Relaxed structures from a DFT study of Sb on Si's site at the 30° Shockley partial in Si (Fd-3m)

They can include metastable forms and reference structures, such as a clean host or a free molecule. Learned potentials proposed many of the starting structures, and made any amorphous part.

The defect in the dipole's cell (SbSi575, charge +1), relaxed in r2SCAN:
576
Lattice="20.5541 -18.8822 0.9265 19.5229 18.8822 -0.7957 0 0 15.3992" pbc="T T T"
Si 11.992 9.024 -0.321
Si 27.566 9.828 -0.262
Si 16.501 5.886 -0.152
Si 25.381 6.672 -0.173
Si 25.362 9.021 -0.183
Si 14.234 9.8 -0.205
Si 14.263 12.167 -0.186
Si 16.55 3.53 -0.085
Si 23.225 3.53 -0.069
Si 23.172 5.883 -0.123
Si 18.726 6.665 -0.123
Si 18.708 9.021 -0.139
Si 20.931 9.805 -0.134
Si 20.94 12.161 -0.107
Si 16.504 12.945 -0.119
Si 23.159 12.948 -0.132
Si 23.194 15.304 -0.067
Si 21.018 2.74 -0.045
Si 16.567 15.304 -0.046
Si 18.806 16.105 -0.02
Si 12.379 -0.411 0.14
Si 18.913 -0.399 0.082
Si 14.551 0.388 0.068
Si 21.117 0.386 0.063
Si 12.422 -2.778 0.266
Si 25.756 -2.747 0.251
Si 28.073 -6.678 0.401
Si 10.288 -6.034 0.437
Si 10.284 -3.726 0.436
Si 30.281 -3.488 0.432
Si 30.309 -5.873 0.5
Si 8.048 -6.724 0.557
Si 5.878 -2.773 0.671
Si 32.582 -2.926 0.794
Si 5.953 -0.393 0.848
Si 3.789 0.409 0.94
Si 39.557 -0.409 1.067
Si 37.369 0.408 1.119
Sb 32.792 -0.376 1.243
Si 4.065 2.764 1.162
Si 6.334 3.528 1.243
Si 6.376 5.892 1.318
Si 33.118 3.604 1.437
Si 33.136 5.949 1.481
Si 8.626 6.643 1.517
Si 28.697 6.724 1.613
Si 28.687 9.061 1.634
Si 10.874 9.829 1.578
Si 9.186 -0.625 1.716
Si 10.95 2.692 1.68
Si 30.889 2.931 1.665
Si 13.136 5.876 1.679
Si 26.503 5.899 1.741
Si 15.359 9.024 1.735
Si 13.174 3.514 1.761
Si 26.544 3.546 1.794
Si 19.843 5.879 1.811
Si 15.368 6.663 1.757
Si 22.059 6.663 1.802
Si 22.038 9.016 1.788
Si 17.591 9.805 1.782
Si 24.253 9.799 1.752
Si 24.254 12.148 1.775
Si 17.61 12.164 1.811
Si 19.838 12.951 1.827
Si 24.474 0.391 1.942
Si 17.679 2.742 1.863
Si 24.347 2.745 1.856
Si 19.896 3.525 1.869
Si 19.89 15.308 1.899
Si 22.115 16.106 1.882
Si 15.596 -0.4 2.042
Si 22.27 -0.401 1.979
Si 28.772 -0.395 1.95
Si 11.246 0.367 2.037
Si 17.801 0.39 2.004
Si 17.968 -16.106 2.094
Si 20.196 -15.316 2.077
Si 20.177 -3.535 2.113
Si 15.725 -2.754 2.128
Si 22.394 -2.753 2.119
Si 20.243 -12.958 2.15
Si 15.825 -12.153 2.205
Si 22.473 -12.177 2.167
Si 15.822 -9.804 2.23
Si 22.487 -9.818 2.196
Si 18.039 -9.024 2.192
Si 24.719 -9.042 2.243
Si 18.015 -6.671 2.18
Si 24.706 -6.68 2.222
Si 13.571 -5.904 2.243
Si 20.233 -5.889 2.17
Si 13.527 -3.551 2.192
Si 26.895 -3.531 2.219
Si 26.937 -5.895 2.3
Si 9.169 -2.884 2.328
Si 29.124 -2.715 2.306
Si 29.198 -9.858 2.401
Si 11.387 -9.061 2.35
Si 11.375 -6.724 2.372
Si 30.735 0.715 2.373
Si 31.447 -6.671 2.464
Si 6.942 -5.955 2.501
Si 6.961 -3.618 2.546
Si 33.703 -5.936 2.665
Si 7.257 0.365 2.696
Si 33.754 -3.575 2.752
Si 36.016 -2.782 2.811
Si 2.72 -0.407 2.858
Si 0.531 0.4 2.911
Si 36.318 -0.429 3.043
Si 7.478 2.705 3.15
Si 34.2 0.448 3.265
Si 34.211 2.818 3.334
Si 32.028 6.722 3.427
Si 9.748 3.431 3.536
Si 9.753 5.822 3.476
Si 11.993 9.023 3.532
Si 29.778 3.746 3.57
Si 29.782 6.05 3.556
Si 11.988 6.643 3.577
Si 27.58 9.814 3.587
Si 14.318 2.735 3.728
Si 27.647 2.773 3.722
Si 16.495 5.88 3.699
Si 23.181 5.882 3.725
Si 18.721 6.663 3.727
Si 25.391 6.676 3.675
Si 18.708 9.02 3.71
Si 25.368 9.025 3.666
Si 14.233 9.801 3.65
Si 20.931 9.805 3.715
Si 14.259 12.168 3.679
Si 20.947 12.163 3.741
Si 16.498 12.949 3.738
Si 23.168 12.95 3.716
Si 21.025 2.741 3.803
Si 16.544 3.523 3.767
Si 23.232 3.529 3.779
Si 16.551 15.309 3.816
Si 23.217 15.307 3.778
Si 18.791 16.104 3.837
Si 18.955 -0.396 3.92
Si 25.505 -0.401 3.923
Si 14.439 0.385 3.949
Si 21.159 0.389 3.901
Si 27.673 0.403 3.861
Si 21.279 -16.114 3.995
Si 16.902 -15.294 4.048
Si 23.521 -15.321 4.02
Si 19.056 -2.75 4.028
Si 12.226 -0.429 4.046
Si 23.577 -12.962 4.095
Si 16.925 -12.941 4.113
Si 19.145 -12.163 4.085
Si 19.148 -9.808 4.114
Si 21.372 -9.03 4.118
Si 21.35 -6.675 4.104
Si 16.903 -5.89 4.106
Si 23.575 -5.898 4.132
Si 16.848 -3.538 4.053
Si 23.522 -3.543 4.066
Si 12.415 -2.775 4.123
Si 25.741 -2.747 4.108
Si 25.819 -12.189 4.16
Si 12.51 -9.828 4.245
Si 25.843 -9.821 4.182
Si 14.715 -9.025 4.165
Si 14.693 -6.677 4.156
Si 28.083 -9.044 4.298
Si 28.089 -6.664 4.251
Si 10.244 -5.913 4.293
Si 30.328 -5.848 4.349
Si 10.225 -3.553 4.3
Si 30.338 -3.458 4.293
Si 8.045 -6.723 4.408
Si 5.919 -2.792 4.512
Si 6.134 -0.431 4.635
Si 32.622 -2.74 4.655
Si 3.928 0.392 4.743
Si 30.915 0.636 4.789
Si 39.505 -0.41 4.958
Si 37.316 0.398 5.029
Si 4.086 2.756 5.001
Si 32.963 -0.407 5.056
Si 6.348 3.519 5.076
Si 6.386 5.887 5.159
Si 33.129 3.64 5.277
Si 33.14 5.973 5.334
Si 30.928 2.897 5.399
Si 8.632 6.644 5.362
Si 10.875 9.837 5.428
Si 10.922 2.679 5.544
Si 13.127 5.865 5.532
Si 28.69 6.736 5.519
Si 28.685 9.07 5.511
Si 13.159 3.498 5.615
Si 26.536 3.55 5.648
Si 26.497 5.903 5.599
Si 15.362 6.654 5.608
Si 22.061 6.663 5.648
Si 15.359 9.016 5.584
Si 22.038 9.015 5.636
Si 17.591 9.801 5.631
Si 24.252 9.797 5.601
Si 24.25 12.145 5.629
Si 28.964 -0.361 5.714
Si 17.684 2.743 5.709
Si 24.34 2.746 5.715
Si 19.9 3.526 5.716
Si 19.845 5.88 5.658
Si 17.614 12.16 5.657
Si 19.843 12.949 5.674
Si 19.898 15.306 5.741
Si 22.125 16.106 5.722
Si 15.631 -0.401 5.846
Si 17.827 0.392 5.825
Si 24.433 0.392 5.843
Si 20.189 -15.315 5.935
Si 22.239 -0.403 5.86
Si 17.962 -16.112 5.957
Si 20.239 -12.957 6.004
Si 22.469 -12.172 6.02
Si 22.488 -9.813 6.047
Si 18.041 -9.021 6.045
Si 18.014 -6.669 6.034
Si 20.231 -5.89 6.023
Si 13.534 -3.555 6.041
Si 20.173 -3.536 5.966
Si 15.731 -2.754 5.97
Si 22.389 -2.754 5.973
Si 11.09 0.348 5.987
Si 15.83 -12.145 6.053
Si 15.825 -9.798 6.082
Si 24.722 -9.034 6.095
Si 24.713 -6.671 6.071
Si 13.576 -5.906 6.086
Si 26.948 -5.881 6.147
Si 26.912 -3.514 6.066
Si 29.149 -2.693 6.14
Si 29.201 -9.856 6.25
Si 11.387 -9.064 6.176
Si 11.379 -6.727 6.172
Si 31.445 -6.662 6.316
Si 9.144 -2.873 6.305
Si 6.936 -5.958 6.355
Si 6.944 -3.622 6.424
Si 33.691 -5.904 6.515
Si 33.734 -3.534 6.597
Si 7.093 0.394 6.649
Si 35.995 -2.766 6.672
Si 2.785 -0.407 6.655
Si 0.595 0.399 6.721
Si 36.154 -0.402 6.931
Si 9.143 -0.621 6.96
Si 7.45 2.723 7.02
Si 33.947 0.428 7.051
Si 34.163 2.791 7.173
Si 9.746 5.828 7.33
Si 32.027 6.731 7.28
Si 9.733 3.44 7.392
Si 29.841 3.563 7.4
Si 29.827 5.921 7.397
Si 11.984 6.646 7.427
Si 11.993 9.025 7.378
Si 27.564 9.831 7.44
Si 16.502 5.883 7.547
Si 25.38 6.673 7.529
Si 25.361 9.021 7.517
Si 14.234 9.804 7.493
Si 14.261 12.171 7.513
Si 27.835 0.423 7.65
Si 14.331 2.734 7.574
Si 27.655 2.769 7.565
Si 16.551 3.528 7.614
Si 23.224 3.531 7.632
Si 23.171 5.883 7.577
Si 18.726 6.665 7.576
Si 18.709 9.021 7.56
Si 20.932 9.804 7.565
Si 20.942 12.16 7.592
Si 16.503 12.949 7.58
Si 23.16 12.948 7.568
Si 23.196 15.303 7.632
Si 25.626 -0.397 7.739
Si 21.017 2.74 7.655
Si 16.564 15.308 7.651
Si 18.805 16.105 7.678
Si 21.295 -16.114 7.838
Si 12.38 -0.411 7.839
Si 18.911 -0.398 7.783
Si 14.552 0.388 7.767
Si 21.114 0.387 7.765
Si 16.866 -15.313 7.9
Si 23.534 -15.322 7.86
Si 23.583 -12.963 7.938
Si 19.134 -12.171 7.937
Si 16.84 -3.536 7.905
Si 23.529 -3.537 7.914
Si 19.048 -2.751 7.879
Si 16.912 -12.955 7.964
Si 25.826 -12.194 8.004
Si 19.147 -9.813 7.964
Si 25.845 -9.825 8.029
Si 14.708 -9.028 8.017
Si 21.371 -9.031 7.969
Si 14.683 -6.679 8.009
Si 21.354 -6.674 7.953
Si 16.894 -5.889 7.958
Si 23.581 -5.894 7.98
Si 12.422 -2.778 7.965
Si 25.754 -2.747 7.954
Si 12.493 -9.807 8.099
Si 28.084 -9.043 8.146
Si 28.087 -6.662 8.101
Si 10.288 -6.033 8.135
Si 10.284 -3.725 8.136
Si 30.328 -3.448 8.143
Si 30.322 -5.84 8.2
Si 8.047 -6.721 8.257
Si 5.879 -2.773 8.37
Si 32.598 -2.717 8.519
Si 5.957 -0.393 8.547
Si 3.794 0.41 8.637
Si 39.558 -0.41 8.761
Si 37.368 0.398 8.812
Si 4.068 2.764 8.861
Si 6.335 3.53 8.942
Si 32.812 -0.375 8.972
Si 6.378 5.894 9.017
Si 33.114 3.619 9.135
Si 33.135 5.957 9.181
Si 8.627 6.646 9.216
Si 28.696 6.727 9.317
Si 28.686 9.064 9.336
Si 10.876 9.835 9.275
Si 9.187 -0.625 9.416
Si 10.95 2.692 9.379
Si 30.907 2.882 9.361
Si 13.137 5.876 9.378
Si 26.503 5.9 9.442
Si 15.36 9.022 9.43
Si 13.174 3.513 9.46
Si 26.544 3.546 9.495
Si 19.843 5.88 9.511
Si 15.369 6.661 9.455
Si 22.059 6.664 9.502
Si 22.038 9.016 9.488
Si 17.591 9.805 9.48
Si 24.253 9.799 9.452
Si 24.255 12.148 9.475
Si 17.611 12.164 9.506
Si 19.839 12.95 9.526
Si 24.473 0.392 9.645
Si 17.679 2.742 9.563
Si 24.347 2.745 9.557
Si 19.896 3.526 9.569
Si 19.891 15.307 9.595
Si 22.116 16.105 9.58
Si 15.596 -0.4 9.742
Si 22.269 -0.401 9.68
Si 28.827 -0.378 9.65
Si 11.247 0.367 9.736
Si 17.8 0.39 9.705
Si 17.97 -16.115 9.793
Si 20.195 -15.317 9.776
Si 20.242 -12.96 9.849
Si 20.176 -3.535 9.813
Si 15.725 -2.753 9.828
Si 22.393 -2.753 9.818
Si 15.824 -12.152 9.905
Si 22.472 -12.178 9.866
Si 15.823 -9.803 9.93
Si 22.487 -9.818 9.896
Si 18.039 -9.023 9.892
Si 24.719 -9.041 9.942
Si 18.016 -6.671 9.879
Si 24.707 -6.679 9.921
Si 13.571 -5.903 9.943
Si 20.233 -5.889 9.869
Si 13.527 -3.55 9.892
Si 26.899 -3.529 9.919
Si 26.938 -5.892 9.998
Si 9.17 -2.884 10.027
Si 29.123 -2.706 9.996
Si 30.886 0.62 9.96
Si 29.2 -9.854 10.099
Si 11.385 -9.056 10.051
Si 11.374 -6.72 10.072
Si 31.451 -6.665 10.157
Si 6.942 -5.954 10.201
Si 6.961 -3.617 10.246
Si 33.7 -5.913 10.352
Si 33.751 -3.548 10.418
Si 7.258 0.365 10.397
Si 36.016 -2.776 10.508
Si 2.726 -0.408 10.554
Si 0.539 0.4 10.601
Si 36.296 -0.422 10.726
Si 34.135 0.392 10.795
Si 7.479 2.705 10.85
Si 34.203 2.772 11.003
Si 32.025 6.727 11.123
Si 9.748 3.431 11.235
Si 9.753 5.822 11.175
Si 29.787 6.031 11.249
Si 11.993 9.023 11.227
Si 29.79 3.723 11.251
Si 11.988 6.643 11.275
Si 14.234 9.8 11.342
Si 27.58 9.815 11.288
Si 14.318 2.735 11.427
Si 27.653 2.77 11.42
Si 16.495 5.881 11.398
Si 23.181 5.883 11.425
Si 18.721 6.663 11.427
Si 25.391 6.676 11.375
Si 18.707 9.02 11.409
Si 25.368 9.025 11.366
Si 20.931 9.806 11.415
Si 14.26 12.165 11.358
Si 20.946 12.163 11.44
Si 16.499 12.947 11.434
Si 23.168 12.95 11.416
Si 27.693 0.402 11.546
Si 21.025 2.741 11.503
Si 16.543 3.524 11.467
Si 23.232 3.529 11.479
Si 16.555 15.306 11.504
Si 23.216 15.308 11.478
Si 18.794 16.103 11.533
Si 18.954 -0.396 11.62
Si 25.521 -0.4 11.617
Si 14.438 0.385 11.649
Si 21.158 0.389 11.601
Si 21.282 -16.114 11.692
Si 16.888 -15.309 11.74
Si 23.523 -15.321 11.719
Si 19.056 -2.749 11.728
Si 12.226 -0.429 11.747
Si 16.921 -12.953 11.809
Si 23.577 -12.962 11.794
Si 19.14 -12.169 11.783
Si 19.146 -9.813 11.813
Si 21.37 -9.032 11.817
Si 21.349 -6.676 11.803
Si 16.903 -5.89 11.805
Si 23.574 -5.899 11.83
Si 16.848 -3.538 11.752
Si 23.521 -3.543 11.765
Si 12.415 -2.774 11.823
Si 25.74 -2.748 11.804
Si 25.819 -12.189 11.859
Si 12.508 -9.825 11.945
Si 25.843 -9.822 11.881
Si 14.714 -9.024 11.864
Si 14.693 -6.676 11.856
Si 28.089 -6.665 11.949
Si 28.083 -9.045 11.997
Si 10.244 -5.912 11.994
Si 30.329 -5.85 12.043
Si 10.225 -3.552 12
Si 30.34 -3.461 11.979
Si 8.045 -6.722 12.109
Si 5.919 -2.792 12.213
Si 32.628 -2.748 12.335
Si 6.133 -0.43 12.335
Si 3.926 0.391 12.443
Si 30.931 0.618 12.417
Si 39.515 -0.411 12.645
Si 32.981 -0.413 12.664
Si 37.33 0.4 12.696
Si 4.085 2.755 12.7
Si 6.348 3.518 12.775
Si 33.129 3.632 12.941
Si 6.385 5.885 12.858
Si 33.14 5.967 13.021
Si 30.935 2.869 13.079
Si 8.631 6.641 13.061
Si 10.874 9.831 13.125
Si 10.922 2.679 13.244
Si 13.127 5.866 13.232
Si 28.693 6.728 13.21
Si 28.687 9.064 13.208
Si 13.158 3.498 13.315
Si 26.538 3.549 13.341
Si 26.498 5.902 13.298
Si 15.361 6.656 13.307
Si 22.061 6.663 13.348
Si 15.357 9.018 13.281
Si 22.037 9.015 13.336
Si 17.59 9.8 13.33
Si 24.252 9.797 13.301
Si 24.25 12.145 13.329
Si 28.987 -0.361 13.396
Si 17.684 2.744 13.409
Si 24.342 2.745 13.413
Si 19.899 3.527 13.416
Si 19.845 5.88 13.358
Si 17.614 12.16 13.355
Si 19.843 12.949 13.373
Si 19.897 15.307 13.439
Si 22.125 16.107 13.422
Si 15.631 -0.401 13.546
Si 17.827 0.392 13.525
Si 24.438 0.392 13.535
Si 17.964 -16.112 13.647
Si 20.191 -15.315 13.631
Si 22.243 -0.403 13.557
Si 20.239 -12.957 13.701
Si 22.469 -12.173 13.718
Si 15.829 -12.148 13.747
Si 22.486 -9.814 13.746
Si 18.041 -9.022 13.743
Si 18.014 -6.67 13.733
Si 20.231 -5.89 13.722
Si 13.534 -3.555 13.741
Si 20.174 -3.536 13.666
Si 15.731 -2.754 13.67
Si 22.39 -2.755 13.671
Si 11.089 0.348 13.686
Si 15.825 -9.8 13.779
Si 24.72 -9.036 13.793
Si 24.711 -6.673 13.77
Si 13.576 -5.907 13.785
Si 26.946 -5.886 13.843
Si 26.909 -3.517 13.761
Si 29.144 -2.698 13.82
Si 29.2 -9.859 13.948
Si 11.388 -9.065 13.876
Si 11.379 -6.729 13.874
Si 31.442 -6.669 14.009
Si 9.143 -2.873 14.006
Si 6.935 -5.958 14.056
Si 6.943 -3.622 14.125
Si 33.697 -5.933 14.203
Si 33.753 -3.569 14.252
Si 36.007 -2.779 14.368
Si 2.781 -0.406 14.355
Si 0.589 0.399 14.419
Si 7.091 0.393 14.35
Si 36.217 -0.418 14.61
Si 34.061 0.48 14.56
Si 9.141 -0.621 14.661
Si 7.449 2.723 14.72
Si 34.174 2.826 14.848
Si 9.745 5.827 15.029
Si 32.03 6.72 14.974
Si 9.733 3.439 15.092
Si 29.84 3.557 15.077
Si 29.828 5.917 15.089
Si 11.984 6.644 15.127
Si 27.837 0.423 15.328
Si 14.331 2.735 15.273
Si 27.654 2.769 15.261
Si 25.628 -0.398 15.432
Si 21.292 -16.115 15.536
Si 16.881 -15.3 15.592
Si 23.532 -15.324 15.56
Si 23.581 -12.966 15.637
Si 19.139 -12.166 15.635
Si 16.84 -3.537 15.604
Si 23.529 -3.537 15.613
Si 19.048 -2.751 15.579
Si 16.916 -12.945 15.661
Si 25.823 -12.198 15.704
Si 19.148 -9.81 15.664
Si 25.84 -9.831 15.728
Si 14.708 -9.03 15.715
Si 21.372 -9.03 15.668
Si 14.683 -6.681 15.709
Si 21.354 -6.673 15.652
Si 16.893 -5.89 15.657
Si 23.581 -5.894 15.679
Si 12.495 -9.815 15.797
Si 28.078 -9.055 15.846
